Relaxed crystal structures

Tb2Hf2O5Se2 (I4/mmm), relaxed in r2SCAN:
{"group": "I4/mmm", "cell": {"a": 3.949, "c": 24.334}, "sites": [["Tb", "4e", 0, 0, 0.3343], ["Hf", "4e", 0, 0, 0.0797], ["O", "2a", 0, 0, 0], ["O", "8g", 0, 0.5, 0.103], ["Se", "4e", 0, 0, 0.2064]]}

Na6Hf2O7 (P-1), relaxed in r2SCAN:
{"group": "P-1", "cell": {"a": 5.571, "b": 5.673, "c": 6.534, "alpha": 87.37, "beta": 73.78, "gamma": 77.11}, "sites": [["Na", "2i", 0.2493, 0.5881, 0.4376], ["Na", "2i", 0.2779, 0.1184, 0.1754], ["Na", "2i", 0.2998, 0.1521, 0.685], ["Hf", "2i", 0.2417, 0.6446, 0.9312], ["O", "1a", 0, 0, 0], ["O", "2i", 0.004, 0.5045, 0.7887], ["O", "2i", 0.4432, 0.7559, 0.6545], ["O", "2i", 0.4813, 0.7022, 0.1111]]}

Na6Hf2O7 (C2/c), relaxed in r2SCAN:
{"group": "C2/c", "cell": {"a": 11.2, "b": 6.41, "c": 10.802, "beta": 102.13}, "sites": [["Hf", "8f", 0.1834, 0.1231, 0.3682], ["Na", "8f", 0.1988, 0.6288, 0.3815], ["Na", "8f", 0.0656, 0.3567, 0.0957], ["Na", "8f", 0.0703, 0.8956, 0.1171], ["O", "4e", 0, 0.1544, 0.25], ["O", "8f", 0.2466, 0.3983, 0.2432], ["O", "8f", 0.3539, 0.1449, 0.4996], ["O", "8f", 0.1255, 0.9017, 0.4648]]}
